Relaxed point defects in Ag2ZnC2O6 (R-3)

Each is one defect in a periodic cell, named by the atoms that it adds and removes. Nearby atoms may have rearranged, and its site needn't be the most stable one. Unless it was free, the lattice is the bulk crystal's, which may come from another functional.

O in place of one C atom (Ag12C11O37Zn6, charge -2), loosely relaxed in r2SCAN:
66
Lattice="-2.4771 -7.1509 5.7368 -7.4314 1.4302 5.7368 -7.4314 -1.4302 -5.7368" pbc="T T T"
Ag -7.456 -1.398 -2.334
C -4.953 -2.872 -1.252
O -5.341 -1.648 -1.304
O -10.716 -3.895 -1.208
O -5.828 -3.834 -1.214
O -8.63 -3.106 -1.193
C -9.9 -2.907 -1.16
O -10.34 -1.685 -1.16
Zn -7.469 -4.304 0.023
Zn -9.949 -0.015 0.059
O -3.522 -1.321 0.696
C -2.347 -1.522 1.105
C -10.019 -5.817 1.202
O -11.291 -5.552 1.209
O -6.207 -5.44 1.234
O -9.172 -4.87 1.158
O -11.913 -2.597 1.21
O -7.733 -1.524 1.183
C -12.391 -1.402 1.232
O -9.623 -7.043 1.323
O -4.127 -4.619 1.277
O -1.957 -2.742 1.319
O -13.665 -1.199 1.284
O -11.605 -0.376 1.261
O -9.156 -1.28 1.378
O -1.527 -0.545 1.353
O -7.429 -2.916 1.454
O -5.765 -0.189 1.65
Ag -5.187 -2.524 2.065
Ag -12.493 -7.233 2.29
Ag -7.477 -7.083 2.384
Ag -9.935 -3.08 2.53
Ag -14.857 -2.779 2.562
Ag -2.441 -4.382 3.272
Ag -12.439 -4.327 3.314
Ag -9.861 0 3.343
Ag -4.668 -0.037 3.344
Ag -7.434 -4.271 3.406
O -5.81 -6.599 4.291
O -5.275 -4.421 4.301
O -8.698 -5.981 4.433
C -4.923 -5.657 4.398
O -11.13 -1.747 4.427
O -3.675 -5.957 4.525
O -15.658 -6.73 4.636
O -10.795 -6.711 4.61
O -13.57 -5.953 4.589
C -14.853 -5.741 4.623
C -9.956 -5.734 4.568
O -15.292 -4.524 4.565
O -10.388 -4.511 4.583
O -8.254 -2.421 4.619
O -6.167 -1.614 4.572
C -7.434 -1.419 4.626
O -7.909 -0.22 4.634
Zn -7.358 -7.064 5.725
Zn -4.961 -2.831 5.685
Zn -7.42 1.403 5.735
Zn -9.906 -2.834 5.785
O -6.773 -5.192 6.456
C -7.331 -4.11 6.817
O -11.917 -5.411 7.033
C -12.365 -4.201 6.987
O -8.607 -3.993 6.987
O -6.54 -3.087 7.03
Ag -9.898 -6.035 7.735

O in place of one C atom (Ag12C11O37Zn6, charge +3, atomic moments summing to 0.9 μB), loosely relaxed in r2SCAN:
66
Lattice="-2.4771 -7.1509 5.7368 -7.4314 1.4302 5.7368 -7.4314 -1.4302 -5.7368" pbc="T T T"
Ag -7.473 -1.312 -2.438
O -5.314 -1.538 -1.482
O -10.702 -3.94 -1.371
O -8.581 -3.194 -1.431
C -4.906 -2.762 -1.389
C -9.85 -2.957 -1.329
O -5.736 -3.739 -1.242
O -10.278 -1.745 -1.218
Zn -7.351 -4.359 -0.121
Zn -12.304 -4.261 0.008
O -7.08 -1.609 0.478
C -2.42 -1.505 1.104
O -3.683 -1.292 1.086
O -11.669 -0.414 1.106
O -9.139 -4.69 1.246
O -7.401 -2.706 1.242
C -12.391 -1.458 1.2
O -6.303 -0.731 1.246
O -1.586 -0.51 1.234
C -9.985 -5.678 1.32
O -4.087 -4.493 1.253
O -11.807 -2.643 1.275
O -13.669 -1.371 1.268
O -9.535 -6.879 1.39
O -11.251 -5.432 1.371
O -6.221 -5.185 1.405
Ag -9.556 -2.616 1.641
O -9.085 -0.606 1.695
Ag -7.365 -7.09 2.25
Ag -12.388 -7.271 2.342
Ag -14.901 -2.991 2.401
Ag -5.105 -2.681 2.459
Ag -2.402 -4.336 3.204
Ag -12.367 -4.216 3.345
Ag -4.956 0.006 3.447
Ag -9.905 0.265 3.378
Ag -7.357 -4.327 3.453
O -11.075 -1.584 4.222
O -13.572 -5.936 4.513
O -8.251 -2.457 4.471
C -7.426 -1.475 4.53
O -7.833 -0.252 4.468
O -15.66 -6.749 4.607
O -10.751 -6.692 4.624
O -5.703 -6.69 4.553
O -8.652 -5.909 4.605
O -3.608 -5.9 4.591
C -14.852 -5.753 4.613
C -9.924 -5.686 4.63
O -15.327 -4.55 4.635
O -10.388 -4.486 4.614
O -6.14 -1.712 4.576
C -4.861 -5.679 4.661
O -5.377 -4.513 4.753
Zn -10.001 -2.733 5.524
Zn -7.327 -7.153 5.647
Zn -12.473 -7.146 5.69
Zn -7.394 1.358 5.728
O -9.38 -1.275 6.787
O -12.035 -5.252 7.107
C -12.376 -4.012 7.058
O -7.083 -5.717 7.152
C -7.582 -4.524 7.236
O -6.819 -3.508 7.215
O -8.876 -4.407 7.385
Ag -10.098 -6.21 7.457

O in place of one C atom (Ag12C11O37Zn6, charge +1, atomic moments summing to 2.8 μB), loosely relaxed in r2SCAN:
66
Lattice="-2.4771 -7.1509 5.7368 -7.4314 1.4302 5.7368 -7.4314 -1.4302 -5.7368" pbc="T T T"
Ag -7.469 -1.431 -2.387
O -5.259 -1.55 -1.493
C -4.881 -2.787 -1.358
O -8.653 -3.192 -1.289
O -10.788 -3.878 -1.247
O -5.752 -3.731 -1.23
C -9.92 -2.922 -1.22
O -10.305 -1.686 -1.187
Zn -7.406 -4.357 -0.079
Zn -14.837 -0.035 0.006
Zn -12.416 -4.297 0.087
O -7.043 -1.627 0.505
C -2.418 -1.499 1.139
O -3.687 -1.291 1.113
O -11.672 -0.436 1.112
O -4.141 -4.51 1.225
C -12.427 -1.466 1.186
O -13.705 -1.326 1.212
O -6.26 -0.731 1.227
O -1.596 -0.499 1.237
O -9.533 -6.945 1.341
C -9.964 -5.73 1.3
O -11.228 -5.477 1.344
O -9.104 -4.759 1.281
O -11.896 -2.66 1.295
O -7.288 -2.736 1.275
O -6.254 -5.258 1.378
Ag -9.569 -2.672 1.807
O -9.066 -0.607 1.752
Ag -7.384 -7.129 2.282
Ag -12.381 -7.249 2.444
Ag -14.871 -2.934 2.457
Ag -5.055 -2.705 2.503
Ag -2.44 -4.308 3.246
Ag -12.381 -4.253 3.367
Ag -7.398 -4.324 3.426
Ag -4.953 0.017 3.411
Ag -9.924 0.284 3.371
O -11.055 -1.639 4.314
O -15.696 -6.72 4.545
O -5.703 -6.693 4.545
O -13.583 -5.968 4.504
O -10.347 -4.499 4.544
O -8.275 -2.429 4.463
O -6.164 -1.685 4.542
C -7.445 -1.449 4.515
O -7.858 -0.226 4.472
O -10.756 -6.701 4.623
O -8.645 -5.957 4.563
O -3.616 -5.9 4.572
C -14.859 -5.747 4.567
C -9.917 -5.713 4.6
C -4.872 -5.678 4.62
O -15.296 -4.529 4.572
O -5.371 -4.501 4.653
Zn -9.941 -2.809 5.638
Zn -7.315 -7.149 5.653
Zn -12.441 -7.136 5.76
O -9.385 -1.276 6.864
O -12.02 -5.278 6.995
C -12.406 -4.056 7.002
O -6.718 -3.419 7.017
O -7.046 -5.633 7.069
C -7.513 -4.423 7.05
O -8.805 -4.245 7.122
Ag -10.008 -6.147 7.519

O in place of one C atom (Ag12C11O37Zn6, charge -1, atomic moments summing to 0.9 μB), loosely relaxed in r2SCAN:
66
Lattice="-2.4771 -7.1509 5.7368 -7.4314 1.4302 5.7368 -7.4314 -1.4302 -5.7368" pbc="T T T"
Ag -7.45 -1.408 -2.326
O -10.777 -3.89 -1.254
O -8.672 -3.164 -1.278
O -5.821 -3.831 -1.226
C -9.933 -2.92 -1.23
C -4.964 -2.856 -1.214
O -10.352 -1.688 -1.231
O -5.373 -1.634 -1.226
Zn -7.485 -4.358 -0.039
Zn -14.845 -0.024 0.017
O -7.647 -1.571 0.704
O -3.602 -1.266 0.963
C -9.964 -5.777 1.226
O -11.235 -5.526 1.246
O -9.122 -4.81 1.211
O -11.874 -2.618 1.246
C -2.375 -1.505 1.173
O -9.547 -6.999 1.297
O -6.248 -5.413 1.263
O -4.145 -4.636 1.285
O -7.307 -2.804 1.26
O -1.961 -2.731 1.269
C -12.325 -1.409 1.254
O -13.588 -1.171 1.291
O -8.863 -1.115 1.254
O -11.498 -0.408 1.292
O -1.522 -0.54 1.356
O -6.054 -0.307 1.651
Ag -5.163 -2.621 2.221
Ag -12.436 -7.236 2.364
Ag -7.453 -7.127 2.443
Ag -9.805 -2.886 2.439
Ag -14.83 -2.791 2.484
Ag -2.497 -4.389 3.264
Ag -12.383 -4.275 3.297
Ag -4.832 -0.051 3.341
Ag -7.405 -4.278 3.373
Ag -9.849 0.002 3.368
O -5.831 -6.65 4.403
O -5.327 -4.466 4.42
O -10.803 -6.661 4.528
O -13.581 -5.952 4.504
O -8.683 -5.959 4.488
C -9.944 -5.697 4.544
C -4.953 -5.702 4.485
O -15.324 -4.549 4.517
O -10.361 -4.471 4.541
O -8.275 -2.422 4.527
O -11.133 -1.697 4.47
O -15.661 -6.759 4.592
O -3.695 -5.984 4.551
C -14.865 -5.758 4.562
O -6.175 -1.648 4.616
C -7.438 -1.431 4.615
O -7.893 -0.226 4.639
Zn -12.437 -7.124 5.727
Zn -4.95 -2.858 5.732
Zn -7.455 -7.107 5.798
Zn -9.909 -2.838 5.751
O -6.829 -5.336 6.709
C -7.355 -4.186 6.889
O -11.982 -5.417 7.009
C -12.407 -4.198 6.989
O -8.634 -4.02 6.975
O -6.554 -3.166 7.024
Ag -9.941 -5.896 7.837

Ag in place of one O atom (Ag13C12O35Zn6, charge +1), loosely relaxed in r2SCAN:
66
Lattice="-2.4771 -7.1509 5.7368 -7.4314 1.4302 5.7368 -7.4314 -1.4302 -5.7368" pbc="T T T"
Ag -7.461 -1.552 -2.306
O -5.781 -3.759 -1.259
O -8.736 -3.166 -1.262
O -10.419 -1.684 -1.285
O -5.301 -1.577 -1.286
O -10.848 -3.883 -1.206
C -9.998 -2.905 -1.223
C -4.906 -2.813 -1.214
Zn -7.43 -4.249 -0.028
Zn -4.934 -0.017 0.07
Zn -9.41 -8.073 0.226
O -6.99 -2.646 1.133
C -12.398 -1.373 1.106
C -7.442 -1.439 1.113
O -8.716 -1.224 1.081
O -13.676 -1.118 1.118
O -11.569 -0.383 1.07
O -6.312 -5.549 1.215
O -9.098 -4.605 1.225
O -11.999 -2.588 1.192
O -6.618 -0.449 1.206
O -3.815 -1.243 1.349
C -9.947 -5.545 1.37
O -11.214 -5.337 1.389
O -2.187 -2.791 1.364
C -2.563 -1.544 1.353
O -1.655 -0.621 1.379
O -9.524 -6.764 1.593
Ag -12.351 -7.226 2.34
Ag -14.845 -2.831 2.339
Ag -9.908 -2.792 2.43
Ag -5.042 -2.935 2.453
Ag -7.424 -7.125 2.585
Ag -10.104 -0.066 2.919
Ag -7.298 -4.4 3.312
Ag -2.494 -4.317 3.349
Ag -12.303 -4.136 3.303
Ag -5.091 -0.008 3.329
O -13.473 -5.878 4.343
C -14.723 -5.623 4.444
O -8.346 -2.623 4.447
O -6.263 -1.815 4.386
O -10.685 -6.752 4.466
O -15.568 -6.615 4.494
O -15.19 -4.424 4.451
C -7.521 -1.657 4.513
O -8.593 -5.955 4.572
C -9.872 -5.754 4.556
O -10.34 -4.553 4.56
O -11.073 -1.65 4.554
O -5.624 -6.855 4.687
C -4.857 -5.822 4.733
O -5.318 -4.635 4.656
O -3.555 -6.011 4.763
Ag -8.359 0.189 4.845
Zn -12.354 -7.162 5.562
Zn -9.992 -2.971 5.801
Zn -4.987 -2.888 5.773
O -12.014 -5.548 6.886
C -12.464 -4.339 6.916
O -6.666 -3.308 6.898
O -7.017 -5.517 7.022
C -7.476 -4.312 6.966
O -11.642 -3.35 6.982
O -8.753 -4.101 7.052
Ag -9.986 -5.799 8.148

Ag in place of one O atom (Ag13C12O35Zn6, charge +3), loosely relaxed in r2SCAN:
66
Lattice="-2.4771 -7.1509 5.7368 -7.4314 1.4302 5.7368 -7.4314 -1.4302 -5.7368" pbc="T T T"
Ag -7.489 -1.51 -2.294
O -10.811 -3.914 -1.201
O -5.767 -3.774 -1.192
O -8.702 -3.174 -1.246
C -9.968 -2.921 -1.181
C -4.915 -2.809 -1.184
O -10.4 -1.71 -1.174
O -5.323 -1.584 -1.212
Zn -7.418 -4.222 0.031
Zn -9.51 -7.896 0.12
Zn -12.316 -4.424 0.076
Zn -4.965 0.007 0.095
O -13.836 -1.083 0.87
C -12.554 -1.373 0.977
O -12.217 -2.601 1.102
O -2.05 -2.638 1.052
O -11.692 -0.423 1.06
O -6.312 -5.59 1.239
O -6.977 -2.614 1.222
C -2.537 -1.423 1.242
O -8.701 -1.177 1.233
C -7.433 -1.411 1.256
O -1.701 -0.445 1.279
O -9.034 -4.56 1.403
O -3.798 -1.237 1.379
O -6.594 -0.424 1.388
C -9.896 -5.496 1.472
O -11.165 -5.267 1.49
O -9.509 -6.735 1.599
Ag -10.163 -2.687 2.224
Ag -12.352 -7.143 2.406
Ag -4.993 -2.967 2.395
Ag -14.818 -2.86 2.415
Ag -7.467 -7.327 2.547
Ag -10.053 -0.051 3.114
Ag -7.272 -4.656 3.275
Ag -2.418 -4.227 3.301
Ag -4.871 0.12 3.265
Ag -12.311 -4.141 3.382
O -8.322 -2.686 4.208
O -6.183 -1.803 4.256
O -15.616 -6.592 4.416
O -13.497 -5.889 4.377
C -14.746 -5.615 4.446
C -7.379 -1.948 4.36
O -3.555 -6.153 4.522
O -15.197 -4.411 4.506
O -11.067 -1.643 4.517
O -5.69 -6.836 4.587
O -10.713 -6.746 4.556
O -8.625 -5.944 4.641
C -4.849 -5.87 4.598
C -9.905 -5.741 4.632
O -5.224 -4.645 4.582
O -10.369 -4.539 4.63
Ag -8.16 -0.115 5.054
Zn -12.382 -7.16 5.649
Zn -10.107 -2.982 5.857
O -6.721 -3.226 6.681
C -7.49 -4.252 6.876
O -7 -5.44 6.956
C -12.478 -4.403 7.018
O -8.764 -4.05 7.049
O -12.045 -5.625 7.055
O -11.627 -3.431 7.093
Ag -9.928 -5.781 8.231

Ag in place of one O atom (Ag13C12O35Zn6, charge +2, atomic moments summing to 0.8 μB), loosely relaxed in r2SCAN:
66
Lattice="-2.4771 -7.1509 5.7368 -7.4314 1.4302 5.7368 -7.4314 -1.4302 -5.7368" pbc="T T T"
Ag -7.482 -1.527 -2.292
O -8.733 -3.156 -1.256
O -10.418 -1.675 -1.296
O -5.331 -1.581 -1.253
O -10.846 -3.876 -1.234
O -5.779 -3.769 -1.202
C -9.996 -2.896 -1.235
C -4.923 -2.809 -1.188
Zn -7.448 -4.243 -0.001
Zn -12.366 -4.343 0.053
Zn -4.936 -0.011 0.069
Zn -9.407 -8.019 0.239
O -13.712 -1.134 1.045
C -12.428 -1.378 1.07
O -8.71 -1.197 1.137
O -11.601 -0.385 1.07
O -6.319 -5.54 1.246
O -7.012 -2.655 1.205
O -12.026 -2.589 1.164
C -7.444 -1.44 1.184
O -1.631 -0.603 1.239
O -9.107 -4.621 1.261
O -2.146 -2.777 1.288
C -2.531 -1.533 1.268
O -3.782 -1.233 1.317
O -6.593 -0.466 1.289
C -9.967 -5.545 1.419
O -11.234 -5.326 1.445
O -9.568 -6.774 1.64
Ag -12.339 -7.272 2.339
Ag -14.832 -2.836 2.348
Ag -5.016 -2.899 2.419
Ag -9.966 -2.776 2.389
Ag -7.465 -7.16 2.569
Ag -10.154 -0.077 2.983
Ag -7.268 -4.458 3.337
Ag -12.32 -4.125 3.333
Ag -5.067 0.026 3.322
Ag -2.475 -4.302 3.351
O -13.484 -5.878 4.352
C -14.73 -5.615 4.447
O -8.338 -2.631 4.392
O -6.237 -1.809 4.372
O -10.69 -6.741 4.527
O -15.586 -6.603 4.488
O -15.195 -4.414 4.458
C -7.483 -1.725 4.479
O -11.078 -1.633 4.547
O -5.68 -6.827 4.591
O -8.602 -5.933 4.601
C -9.884 -5.737 4.597
O -5.225 -4.632 4.611
O -10.357 -4.537 4.596
O -3.553 -6.123 4.663
C -4.848 -5.852 4.654
Ag -8.23 0.165 4.77
Zn -12.373 -7.159 5.592
Zn -10.034 -2.968 5.826
O -6.658 -3.298 6.831
C -7.459 -4.302 6.941
O -12.051 -5.575 6.995
O -7.004 -5.511 7.019
C -12.478 -4.351 6.986
O -8.735 -4.085 7.045
O -11.634 -3.379 7.049
Ag -9.945 -5.756 8.066

Ag in place of one Zn atom (Ag13C12O36Zn5, charge -1), loosely relaxed in r2SCAN:
66
Lattice="-2.4771 -7.1509 5.7368 -7.4314 1.4302 5.7368 -7.4314 -1.4302 -5.7368" pbc="T T T"
Ag -7.429 -1.435 -2.409
O -10.757 -3.838 -1.26
O -5.778 -3.826 -1.206
O -8.645 -3.092 -1.23
C -9.914 -2.858 -1.209
C -4.939 -2.85 -1.197
O -10.349 -1.644 -1.216
O -5.361 -1.632 -1.232
Zn -7.422 -4.263 -0.016
Ag -14.854 -0.002 -0.002
Zn -9.897 -0.006 -0.014
Zn -4.968 0.003 0.011
O -6.238 -5.486 1.228
O -11.179 -5.418 1.237
O -9.077 -4.618 1.212
O -11.842 -2.7 1.23
O -6.971 -2.632 1.209
C -7.418 -1.419 1.18
O -3.862 -1.268 1.237
O -8.687 -1.2 1.185
O -6.588 -0.432 1.219
C -9.899 -5.618 1.312
O -2.149 -2.715 1.281
C -12.28 -1.485 1.32
C -2.589 -1.491 1.331
O -11.442 -0.494 1.267
O -9.471 -6.798 1.535
O -13.517 -1.253 1.527
O -1.765 -0.54 1.532
Ag -7.397 -7.216 2.381
Ag -12.382 -7.093 2.422
Ag -14.924 -2.863 2.367
Ag -4.992 -2.947 2.473
Ag -9.835 -2.766 2.505
Ag -7.503 -4.39 3.227
Ag -12.348 -4.208 3.262
Ag -4.957 -0.06 3.316
Ag -2.416 -4.292 3.366
Ag -9.935 0.061 3.356
O -15.578 -6.611 4.184
O -3.822 -5.907 4.217
O -7.864 -0.359 4.197
C -14.757 -5.659 4.398
C -5.059 -5.671 4.416
C -7.427 -1.536 4.423
O -10.756 -6.717 4.512
O -5.899 -6.662 4.463
O -8.656 -5.952 4.549
O -13.485 -5.886 4.5
O -10.367 -4.516 4.522
O -5.495 -4.455 4.506
O -15.191 -4.434 4.456
O -8.258 -2.528 4.523
O -11.097 -1.662 4.505
O -6.148 -1.744 4.496
C -9.925 -5.731 4.551
Zn -4.952 -2.866 5.738
Zn -9.917 -2.886 5.751
O -6.986 -5.511 6.945
C -12.398 -4.302 6.931
C -7.42 -4.297 6.941
O -11.556 -3.327 6.943
O -11.978 -5.52 6.966
O -8.688 -4.059 6.958
O -6.577 -3.316 7.001
Ag -9.911 -5.713 8.138

Zn in place of one O atom (Ag12C12O35Zn7, charge +2), loosely relaxed in r2SCAN:
66
Lattice="-2.4771 -7.1509 5.7368 -7.4314 1.4302 5.7368 -7.4314 -1.4302 -5.7368" pbc="T T T"
Ag -7.396 -1.501 -2.371
O -8.692 -3.148 -1.368
O -5.763 -3.791 -1.28
O -10.795 -3.862 -1.175
C -9.956 -2.881 -1.237
C -4.894 -2.83 -1.217
O -10.374 -1.659 -1.242
O -5.291 -1.606 -1.24
Zn -9.617 -7.855 -0.001
Zn -7.461 -4.214 0.005
Zn -4.975 0.016 0.06
O -7.042 -2.52 1.006
C -12.53 -1.296 1.042
O -13.818 -0.916 1.025
O -1.704 -0.568 1.026
O -12.269 -2.537 1.107
O -11.645 -0.385 1.096
O -6.315 -5.467 1.211
O -2.163 -2.734 1.248
C -2.602 -1.492 1.226
C -7.45 -1.332 1.209
O -9.121 -4.496 1.288
O -6.578 -0.375 1.331
C -9.927 -5.48 1.378
O -11.209 -5.316 1.413
O -3.823 -1.212 1.385
O -8.713 -1.052 1.365
O -9.458 -6.696 1.494
Ag -10.149 -2.645 2.311
Ag -12.33 -7.223 2.424
Ag -5.145 -2.978 2.367
Ag -7.305 -7.227 2.553
Ag -14.769 -3.033 2.622
Ag -7.342 -4.499 3.258
Ag -12.273 -4.221 3.338
Ag -2.563 -4.235 3.277
Ag -5.054 -0.03 3.392
Ag -9.531 -0.079 3.516
O -6.264 -1.962 4.169
O -8.384 -2.684 4.267
O -15.636 -6.647 4.412
O -3.601 -6.128 4.426
O -13.539 -5.884 4.402
O -10.729 -6.834 4.548
O -5.721 -6.84 4.523
C -14.79 -5.653 4.464
O -15.293 -4.461 4.546
C -7.483 -1.824 4.539
O -11.056 -1.673 4.537
O -8.635 -6.027 4.552
C -4.892 -5.859 4.569
C -9.91 -5.831 4.581
O -5.281 -4.651 4.637
O -10.383 -4.637 4.578
Zn -12.389 -7.135 5.711
Zn -10.014 -3.047 5.71
Zn -4.946 -2.921 5.726
Zn -7.862 -0.521 5.935
O -6.645 -3.235 6.847
O -6.943 -5.458 6.946
C -12.477 -4.302 6.936
C -7.434 -4.272 6.898
O -12.07 -5.519 6.97
O -8.71 -4.068 6.965
O -11.618 -3.329 6.973
Ag -9.972 -5.687 8.106

Zn in place of one Ag atom (Ag11C12O36Zn7, charge +1), loosely relaxed in r2SCAN:
66
Lattice="-2.4771 -7.1509 5.7368 -7.4314 1.4302 5.7368 -7.4314 -1.4302 -5.7368" pbc="T T T"
Zn -7.433 -1.432 -5.643
Zn -7.422 -1.425 -1.582
O -5.878 -3.85 -1.288
O -10.637 -3.772 -1.255
O -8.55 -2.972 -1.341
C -5.047 -2.878 -1.274
C -9.863 -2.763 -1.27
O -10.292 -1.556 -1.276
O -5.52 -1.633 -1.321
Zn -7.418 -4.377 0.022
C -9.889 -5.711 1.22
O -6.172 -5.491 1.227
O -11.152 -5.44 1.181
O -9.024 -4.74 1.239
O -11.983 -2.669 1.229
O -2.086 -2.663 1.186
O -7.003 -2.647 1.17
C -12.401 -1.443 1.247
C -7.429 -1.426 1.192
C -2.492 -1.437 1.203
O -8.7 -1.183 1.193
O -3.767 -1.19 1.218
O -6.585 -0.446 1.209
O -9.495 -6.932 1.326
O -13.657 -1.18 1.315
O -11.534 -0.479 1.283
O -1.642 -0.474 1.286
Ag -12.377 -7.114 2.332
Ag -14.904 -2.899 2.333
Ag -7.398 -7.139 2.374
Ag -9.917 -2.85 2.37
Ag -4.953 -2.883 2.378
Ag -12.414 -4.314 3.256
Ag -7.392 -4.298 3.32
Ag -2.491 -4.299 3.285
Ag -9.875 0.01 3.328
Ag -4.973 0.01 3.34
O -10.693 -6.826 4.388
O -10.349 -4.611 4.447
O -8.309 -2.413 4.437
O -5.78 -6.688 4.509
O -8.603 -6.019 4.48
O -3.653 -5.982 4.523
O -13.605 -5.93 4.528
C -9.862 -5.787 4.459
C -4.917 -5.721 4.524
O -15.328 -4.501 4.513
O -5.324 -4.493 4.463
O -6.176 -1.713 4.455
O -11.216 -1.618 4.464
C -7.443 -1.445 4.502
O -7.846 -0.222 4.532
O -15.707 -6.708 4.57
C -14.882 -5.717 4.56
Zn -9.904 -2.865 5.68
Zn -4.936 -2.845 5.697
Zn -12.469 -7.11 5.77
Zn -7.361 -7.108 5.77
O -11.899 -5.515 6.907
C -12.335 -4.298 6.896
C -7.444 -4.292 6.922
O -8.712 -4.052 6.915
O -11.502 -3.312 6.896
O -6.589 -3.327 6.918
O -7.029 -5.517 7.011
Ag -9.883 -5.715 8.193

C in place of one O atom (Ag12C13O35Zn6, charge +2), loosely relaxed in r2SCAN:
66
Lattice="-2.4771 -7.1509 5.7368 -7.4314 1.4302 5.7368 -7.4314 -1.4302 -5.7368" pbc="T T T"
Ag -7.398 -1.439 -2.342
O -5.778 -3.786 -1.256
O -8.767 -3.003 -1.267
C -10.031 -2.795 -1.257
O -10.502 -1.568 -1.326
O -5.271 -1.604 -1.282
O -10.852 -3.788 -1.239
C -4.903 -2.843 -1.233
Zn -7.462 -4.218 -0.017
Zn -4.906 -0.026 0.072
O -7.018 -2.64 1.132
C -7.461 -1.43 1.15
O -9.095 -4.745 1.223
O -12.029 -2.683 1.182
O -2.023 -2.736 1.178
C -2.493 -1.526 1.193
C -12.405 -1.44 1.191
O -13.674 -1.169 1.184
O -8.726 -1.192 1.214
O -6.607 -0.456 1.199
O -1.663 -0.531 1.213
O -9.514 -6.948 1.278
C -9.931 -5.728 1.255
O -11.21 -5.487 1.337
O -6.233 -5.514 1.281
O -3.758 -1.306 1.259
O -11.532 -0.498 1.275
Ag -9.988 -2.846 2.334
Ag -7.449 -7.193 2.427
Ag -5.036 -2.971 2.385
Ag -14.815 -2.869 2.391
Ag -12.339 -7.245 2.459
Ag -7.508 -4.377 3.295
Ag -12.292 -4.244 3.341
Ag -2.477 -4.245 3.41
Ag -9.684 -0.029 3.584
C -7.372 -1.464 4.141
C -7.504 -0.024 4.076
Ag -5.274 0.096 4.059
O -8.356 -2.259 4.167
O -6.134 -1.887 4.162
O -15.175 -4.321 4.438
O -5.723 -6.746 4.54
O -15.674 -6.459 4.531
C -14.76 -5.54 4.546
O -5.474 -4.523 4.53
O -11.065 -1.704 4.5
O -10.746 -6.693 4.556
O -8.616 -5.987 4.58
O -13.518 -5.836 4.587
O -3.675 -5.834 4.606
C -9.883 -5.733 4.596
C -4.957 -5.701 4.579
O -10.29 -4.501 4.571
Zn -12.375 -7.114 5.783
Zn -2.568 -7.114 5.774
Zn -4.953 -2.984 5.795
Zn -9.997 -2.931 5.819
O -6.736 -3.332 6.793
C -7.494 -4.354 6.953
O -8.792 -4.172 7.048
O -11.96 -5.542 7.111
O -7.026 -5.545 7.097
C -12.404 -4.329 7.054
O -11.555 -3.344 7.099
Ag -9.81 -5.85 8.161

C in place of one O atom (Ag12C13O35Zn6, charge -2), loosely relaxed in r2SCAN:
66
Lattice="-2.4771 -7.1509 5.7368 -7.4314 1.4302 5.7368 -7.4314 -1.4302 -5.7368" pbc="T T T"
Ag -7.461 -1.397 -2.427
O -8.659 -3.112 -1.356
O -10.363 -1.657 -1.369
O -10.752 -3.87 -1.256
C -9.934 -2.88 -1.306
O -5.355 -1.656 -1.342
O -5.842 -3.838 -1.248
C -4.972 -2.884 -1.24
Zn -4.953 -0.028 -0.08
Zn -12.411 -4.3 0.034
Zn -7.49 -4.263 -0.001
O -6.695 -0.463 0.829
C -7.469 -1.467 0.931
O -8.747 -1.328 0.888
O -6.986 -2.661 1.131
O -3.746 -1.231 1.138
O -9.146 -4.647 1.216
O -2.052 -2.688 1.234
C -2.484 -1.472 1.172
O -1.631 -0.497 1.229
O -11.269 -5.366 1.347
O -6.183 -5.425 1.267
O -4.076 -4.668 1.333
O -11.919 -2.672 1.264
C -12.34 -1.451 1.344
C -9.989 -5.626 1.358
O -13.593 -1.187 1.412
O -11.453 -0.499 1.426
O -9.606 -6.816 1.568
Ag -7.436 -7.136 2.304
Ag -12.442 -7.195 2.388
Ag -14.889 -2.892 2.415
Ag -9.8 -2.701 2.512
Ag -5.015 -2.729 2.458
Ag -12.432 -4.302 3.322
Ag -7.429 -4.299 3.284
Ag -2.488 -4.446 3.367
Ag -9.78 -0.014 3.497
Ag -5.104 0.101 3.664
C -7.717 -0.189 4.028
O -10.822 -6.634 4.421
O -8.688 -5.951 4.423
C -7.377 -1.496 4.362
O -5.812 -6.66 4.476
C -9.948 -5.688 4.475
O -10.354 -4.458 4.504
O -5.424 -4.467 4.502
O -15.266 -4.438 4.521
O -6.107 -1.878 4.474
O -11.148 -1.729 4.532
O -13.577 -5.901 4.622
C -4.984 -5.673 4.621
O -8.253 -2.48 4.556
O -3.73 -5.851 4.827
C -14.84 -5.638 4.807
O -15.621 -6.541 5.201
Zn -7.569 1.12 5.531
Zn -9.882 -2.873 5.75
Zn -12.382 -7.088 5.778
O -6.973 -5.533 6.83
O -11.884 -5.429 6.92
C -7.46 -4.346 6.917
C -12.337 -4.234 6.976
O -8.751 -4.177 6.995
O -6.671 -3.333 6.993
Ag -9.68 -5.897 8.25
